Relaxed crystal structures

V4AlC3 (P63/mmc), relaxed in OFR2:
{"group": "P6_3/mmc", "cell": {"a": 2.904, "c": 22.652}, "sites": [["V", "4e", 0, 0, 0.1549], ["V", "4f", "1/3", "2/3", 0.0544], ["Al", "2c", "1/3", "2/3", 0.25], ["C", "2a", 0, 0, 0], ["C", "4f", "1/3", "2/3", 0.6079]]}
